Relaxed crystal structures

In2BiAs (I-42d), relaxed in r2SCAN:
{"group": "I-42d", "cell": {"a": 6.442, "c": 12.774}, "sites": [["In", "8d", 0.2817, 0.25, 0.125], ["Bi", "4a", 0, 0, 0], ["As", "4b", 0, 0, 0.5]]}

TbPtIn5 (P4/mmm), relaxed in r2SCAN:
{"group": "P4/mmm", "cell": {"a": 4.685, "c": 7.436}, "sites": [["Tb", "1a", 0, 0, 0], ["Pt", "1b", 0, 0, 0.5], ["In", "1c", 0.5, 0.5, 0], ["In", "4i", 0, 0.5, 0.297]]}

TbIrIn5 (P4/mmm), relaxed in r2SCAN:
{"group": "P4/mmm", "cell": {"a": 4.641, "c": 7.443}, "sites": [["Tb", "1a", 0, 0, 0], ["Ir", "1b", 0, 0, 0.5], ["In", "1c", 0.5, 0.5, 0], ["In", "4i", 0, 0.5, 0.3011]]}

TbPtCdIn4 (P4/mmm), relaxed in r2SCAN:
{"group": "P4/mmm", "cell": {"a": 4.665, "c": 7.367}, "sites": [["Tb", "1a", 0, 0, 0], ["Pt", "1b", 0, 0, 0.5], ["Cd", "1c", 0.5, 0.5, 0], ["In", "4i", 0, 0.5, 0.2943]]}

In4GeSb2Te (I-42m), relaxed in PBEsol:
{"group": "I-42m", "cell": {"a": 6.443, "c": 12.902}, "sites": [["In", "8i", 0.2292, 0.2292, 0.1225], ["Ge", "2a", 0, 0, 0], ["Sb", "4d", 0, 0.5, 0.25], ["Te", "2b", 0, 0, 0.5]]}
